Relaxed structures from a DFT study of CH2CHC(O)CHCCHC adsorbed on Ni(111)

They can include metastable forms and reference structures, such as a clean host or a free molecule. Learned potentials proposed many of the starting structures, and made any amorphous part.

A slab (C7H5Ni64O, net moment 36.7 μB), relaxed in rev-vdW-DF2 with the first 32 atoms held:
77
Lattice="9.8909 0 0 -4.9455 8.5658 0 0 0 22.5" pbc="T T F"
Ni 0 0 6
Ni 2.473 0 6
Ni 4.946 0 6
Ni 7.418 0 6
Ni -1.236 2.141 6
Ni 1.236 2.141 6
Ni 3.709 2.141 6
Ni 6.182 2.141 6
Ni -2.473 4.283 6
Ni 0 4.283 6
Ni 2.473 4.283 6
Ni 4.946 4.283 6
Ni -3.709 6.424 6
Ni -1.236 6.424 6
Ni 1.236 6.424 6
Ni 3.709 6.424 6
Ni 0 1.428 8.019
Ni 2.473 1.428 8.019
Ni 4.946 1.428 8.019
Ni 7.418 1.428 8.019
Ni -1.236 3.569 8.019
Ni 1.236 3.569 8.019
Ni 3.709 3.569 8.019
Ni 6.182 3.569 8.019
Ni -2.473 5.71 8.019
Ni 0 5.71 8.019
Ni 2.473 5.71 8.019
Ni 4.946 5.71 8.019
Ni -3.709 7.852 8.019
Ni -1.236 7.852 8.019
Ni 1.236 7.852 8.019
Ni 3.709 7.852 8.019
Ni 1.254 0.695 10.034
Ni 3.717 0.702 10.037
Ni 6.176 0.701 10.038
Ni 8.658 0.709 10.025
Ni 0.005 2.847 10.029
Ni 2.476 2.853 10.013
Ni 4.952 2.862 10.008
Ni 7.423 2.857 10.029
Ni -1.231 4.99 10.039
Ni 1.224 4.979 10.039
Ni 3.713 5.001 10.021
Ni 0.001 7.132 10.027
Ni 2.478 7.131 10.016
Ni 6.198 5.009 10.061
Ni -2.475 7.127 10.055
Ni 4.965 7.142 10.072
Ni 1.302 2.134 12.05
Ni 6.129 2.126 11.993
Ni 3.725 2.176 12.002
Ni 2.491 4.278 12.02
Ni 4.926 4.275 12.012
Ni -1.179 6.401 12.047
Ni 1.283 6.401 12.003
Ni 3.701 6.424 12.021
Ni 2.442 8.527 12.008
Ni 2.525 0.024 12.065
Ni 8.563 2.114 12.056
Ni 0.049 4.267 12.113
Ni 7.395 4.257 12.091
Ni -4.936 8.562 12.129
Ni -0.008 8.563 12.122
Ni 6.139 6.434 12.157
C 0.074 1.462 13.226
C -0.96 3.621 13.609
C -1.062 8.118 13.866
C -0.761 2.258 14.045
C -2.156 5.851 13.988
O -3.342 6.422 14.034
C -0.959 6.679 14.01
C -2.078 4.391 14.08
H -2.063 8.538 14.102
H 4.679 0.151 14.341
H -0.033 6.237 14.392
H 7.054 3.926 14.725
H 8.569 1.84 14.895

A slab (C7H5Ni64O, net moment 36.8 μB), relaxed in rev-vdW-DF2 with the first 32 atoms held:
77
Lattice="9.8909 0 0 -4.9455 8.5658 0 0 0 22.5" pbc="T T F"
Ni 0 0 6
Ni 2.473 0 6
Ni 4.946 0 6
Ni 7.418 0 6
Ni -1.236 2.141 6
Ni 1.236 2.141 6
Ni 3.709 2.141 6
Ni 6.182 2.141 6
Ni -2.473 4.283 6
Ni 0 4.283 6
Ni 2.473 4.283 6
Ni 4.946 4.283 6
Ni -3.709 6.424 6
Ni -1.236 6.424 6
Ni 1.236 6.424 6
Ni 3.709 6.424 6
Ni 0 1.428 8.019
Ni 2.473 1.428 8.019
Ni 4.946 1.428 8.019
Ni 7.418 1.428 8.019
Ni -1.236 3.569 8.019
Ni 1.236 3.569 8.019
Ni 3.709 3.569 8.019
Ni 6.182 3.569 8.019
Ni -2.473 5.71 8.019
Ni 0 5.71 8.019
Ni 2.473 5.71 8.019
Ni 4.946 5.71 8.019
Ni -3.709 7.852 8.019
Ni -1.236 7.852 8.019
Ni 1.236 7.852 8.019
Ni 3.709 7.852 8.019
Ni 1.233 0.707 10.023
Ni 3.706 0.728 10.039
Ni 6.182 0.719 10.018
Ni 8.665 0.717 10.026
Ni 4.931 2.849 10.033
Ni 7.436 2.847 10.044
Ni 2.468 2.852 10.032
Ni 3.707 4.991 10.006
Ni 6.193 4.991 10.02
Ni -2.458 7.135 10.024
Ni 0.021 7.135 10.047
Ni 2.481 7.141 10.011
Ni 4.954 7.136 10.035
Ni 0.01 2.857 10.059
Ni -1.203 4.983 10.063
Ni 1.239 4.997 10.068
Ni 4.912 0.026 12.009
Ni 7.364 0.09 12.039
Ni 6.141 2.183 12.001
Ni -2.47 4.293 12.023
Ni 2.517 4.286 12.008
Ni 4.981 4.29 12.008
Ni -3.676 6.403 12.025
Ni -1.221 6.436 12.03
Ni 3.764 6.386 12.049
Ni -2.461 8.521 12.008
Ni 1.271 2.087 12.058
Ni -1.246 2.159 12.1
Ni 1.258 6.451 12.146
Ni -4.918 8.521 12.084
Ni 3.7 2.169 12.173
Ni 0.019 4.331 12.173
C 2.581 7.148 13.219
C 8.913 0.54 13.596
C 1.775 1.871 14.033
C 0.507 2.585 13.969
C 3.046 2.561 14.043
O 0.496 3.907 13.993
C 2.87 8.273 14.032
C -0.782 1.878 14.069
H 2.998 3.635 14.278
H 1.739 0.824 14.354
H 3.871 2.049 14.557
H 8.377 2.347 14.744
H 2.246 8.552 14.894

A slab (C7H5Ni64O, net moment 37 μB), relaxed in rev-vdW-DF2 with the first 32 atoms held:
77
Lattice="9.8909 0 0 -4.9455 8.5658 0 0 0 22.5" pbc="T T F"
Ni 0 0 6
Ni 2.473 0 6
Ni 4.946 0 6
Ni 7.418 0 6
Ni -1.236 2.141 6
Ni 1.236 2.141 6
Ni 3.709 2.141 6
Ni 6.182 2.141 6
Ni -2.473 4.283 6
Ni 0 4.283 6
Ni 2.473 4.283 6
Ni 4.946 4.283 6
Ni -3.709 6.424 6
Ni -1.236 6.424 6
Ni 1.236 6.424 6
Ni 3.709 6.424 6
Ni 0 1.428 8.019
Ni 2.473 1.428 8.019
Ni 4.946 1.428 8.019
Ni 7.418 1.428 8.019
Ni -1.236 3.569 8.019
Ni 1.236 3.569 8.019
Ni 3.709 3.569 8.019
Ni 6.182 3.569 8.019
Ni -2.473 5.71 8.019
Ni 0 5.71 8.019
Ni 2.473 5.71 8.019
Ni 4.946 5.71 8.019
Ni -3.709 7.852 8.019
Ni -1.236 7.852 8.019
Ni 1.236 7.852 8.019
Ni 3.709 7.852 8.019
Ni 1.253 0.696 10.027
Ni 3.707 0.695 10.036
Ni 6.185 0.713 10.022
Ni 8.658 0.712 10.016
Ni 2.477 2.845 10.02
Ni 0.004 2.862 10.038
Ni 4.948 2.864 10.044
Ni 1.235 4.993 10.03
Ni 3.712 4.99 10.01
Ni -2.46 7.123 10.032
Ni 0.014 7.122 10.029
Ni 2.475 7.129 10.039
Ni 4.961 7.126 10.008
Ni 7.42 2.876 10.056
Ni -1.237 4.989 10.057
Ni 6.19 4.994 10.079
Ni 4.987 0.01 12.007
Ni 7.426 0.014 12.024
Ni 9.869 0.018 11.999
Ni 1.232 2.075 11.998
Ni 3.718 2.08 12.01
Ni 6.174 2.123 12.026
Ni 8.656 2.115 12.018
Ni 2.446 4.176 12.045
Ni -3.71 6.463 12.045
Ni 3.732 6.473 12.044
Ni 0.009 4.245 12.095
Ni 4.939 4.271 12.139
Ni -1.195 6.446 12.055
Ni 1.268 6.444 12.106
Ni -2.48 8.53 12.133
Ni 7.382 4.236 12.163
C 3.685 5.072 13.217
C 1.297 5.258 13.612
C -2.625 7.473 13.903
O -2.325 4.647 14.029
C 2.579 4.749 14.042
C -1.227 5.377 13.988
C -1.333 6.83 14.021
C 0.068 4.696 14.088
H -3.491 6.818 14.124
H -0.477 7.399 14.397
H -2.735 8.454 14.392
H 0.076 3.81 14.74
H 2.665 4.064 14.899

A slab (C7H5Ni64O, net moment 37 μB), relaxed in rev-vdW-DF2 with the first 32 atoms held:
77
Lattice="9.8909 0 0 -4.9455 8.5658 0 0 0 22.5" pbc="T T F"
Ni 0 0 6
Ni 2.473 0 6
Ni 4.946 0 6
Ni 7.418 0 6
Ni -1.236 2.141 6
Ni 1.236 2.141 6
Ni 3.709 2.141 6
Ni 6.182 2.141 6
Ni -2.473 4.283 6
Ni 0 4.283 6
Ni 2.473 4.283 6
Ni 4.946 4.283 6
Ni -3.709 6.424 6
Ni -1.236 6.424 6
Ni 1.236 6.424 6
Ni 3.709 6.424 6
Ni 0 1.428 8.019
Ni 2.473 1.428 8.019
Ni 4.946 1.428 8.019
Ni 7.418 1.428 8.019
Ni -1.236 3.569 8.019
Ni 1.236 3.569 8.019
Ni 3.709 3.569 8.019
Ni 6.182 3.569 8.019
Ni -2.473 5.71 8.019
Ni 0 5.71 8.019
Ni 2.473 5.71 8.019
Ni 4.946 5.71 8.019
Ni -3.709 7.852 8.019
Ni -1.236 7.852 8.019
Ni 1.236 7.852 8.019
Ni 3.709 7.852 8.019
Ni 3.699 0.709 10.036
Ni 6.186 0.713 10.03
Ni 8.66 0.712 10.039
Ni 7.431 2.85 10.026
Ni 4.95 2.856 10.026
Ni -1.22 4.988 10.008
Ni 1.25 4.99 10.021
Ni 3.713 4.998 10.016
Ni 6.188 5.009 10.038
Ni -2.471 7.138 10.037
Ni 0.013 7.137 10.014
Ni 4.955 7.141 10.029
Ni 2.479 7.158 10.04
Ni 1.241 0.721 10.055
Ni 0.015 2.834 10.061
Ni 2.48 2.837 10.073
Ni 6.225 2.241 12.05
Ni -2.44 4.337 11.992
Ni 0.022 4.302 12.016
Ni 2.494 4.29 12.02
Ni 4.944 4.331 12.008
Ni -1.189 6.391 12
Ni 1.247 6.412 12.018
Ni 3.688 6.398 12.005
Ni 3.725 2.134 12.134
Ni -1.227 2.172 12.089
Ni -3.684 6.433 12.121
Ni -2.454 8.508 12.064
Ni -0.017 8.514 12.055
Ni 2.46 8.533 12.114
Ni 4.923 8.528 12.051
Ni 1.288 2.172 12.155
C 4.979 1.35 13.226
C 7.371 1.172 13.608
C -3.533 7.562 13.865
C 0.006 1.082 13.99
C 6.089 1.681 14.04
O 1.097 1.819 14.036
C 5.064 8.196 14.015
C 8.596 1.749 14.082
H -2.666 8.216 14.097
H -3.415 6.573 14.336
H 4.218 7.618 14.4
H -1.312 2.64 14.726
H 6.006 2.373 14.891

A slab (C7H5Ni64O, net moment 37.3 μB), relaxed in rev-vdW-DF2 with the first 32 atoms held:
77
Lattice="9.8909 0 0 -4.9455 8.5658 0 0 0 22.5" pbc="T T F"
Ni 0 0 6
Ni 2.473 0 6
Ni 4.946 0 6
Ni 7.418 0 6
Ni -1.236 2.141 6
Ni 1.236 2.141 6
Ni 3.709 2.141 6
Ni 6.182 2.141 6
Ni -2.473 4.283 6
Ni 0 4.283 6
Ni 2.473 4.283 6
Ni 4.946 4.283 6
Ni -3.709 6.424 6
Ni -1.236 6.424 6
Ni 1.236 6.424 6
Ni 3.709 6.424 6
Ni 0 1.428 8.019
Ni 2.473 1.428 8.019
Ni 4.946 1.428 8.019
Ni 7.418 1.428 8.019
Ni -1.236 3.569 8.019
Ni 1.236 3.569 8.019
Ni 3.709 3.569 8.019
Ni 6.182 3.569 8.019
Ni -2.473 5.71 8.019
Ni 0 5.71 8.019
Ni 2.473 5.71 8.019
Ni 4.946 5.71 8.019
Ni -3.709 7.852 8.019
Ni -1.236 7.852 8.019
Ni 1.236 7.852 8.019
Ni 3.709 7.852 8.019
Ni 3.714 0.705 10.033
Ni 2.476 2.85 10.008
Ni 4.957 2.845 10.01
Ni -0.002 2.855 10.013
Ni 7.427 2.859 10.013
Ni -1.228 5.024 10.049
Ni 1.241 4.993 10.01
Ni 3.716 5.003 10.016
Ni 6.19 5.01 10.03
Ni 0.004 7.138 10.032
Ni 2.49 7.151 10.029
Ni 1.236 0.702 10.056
Ni 6.206 0.702 10.057
Ni 8.655 0.697 10.074
Ni -2.471 7.141 10.062
Ni 4.96 7.156 10.056
Ni -1.244 2.184 12.003
Ni 1.248 2.204 11.996
Ni 3.714 2.206 11.994
Ni 6.209 2.195 12.008
Ni -2.446 4.278 12.017
Ni 0.011 4.289 12.014
Ni 2.485 4.272 12.013
Ni 4.953 4.257 12.002
Ni 1.286 6.355 12.019
Ni 3.733 6.369 11.997
Ni 2.485 0.067 12.098
Ni 4.955 0.096 12.064
Ni -1.234 6.41 12.147
Ni 6.171 6.364 12.076
Ni 0.009 0.084 12.157
Ni 2.557 8.549 12.353
C 1.167 7.693 13.21
C -1.19 7.644 13.631
O 5.928 6.585 13.951
C -3.698 7.867 14.041
C 0.117 8.055 14.074
C -2.335 8.362 14.109
C 0.164 0.266 14.151
C 3.734 8.425 14.167
H 3.563 7.381 14.449
H 0.431 1.285 14.453
H 7.995 0.576 14.638
H 2.766 0.714 14.694
H 5.197 0.158 14.937
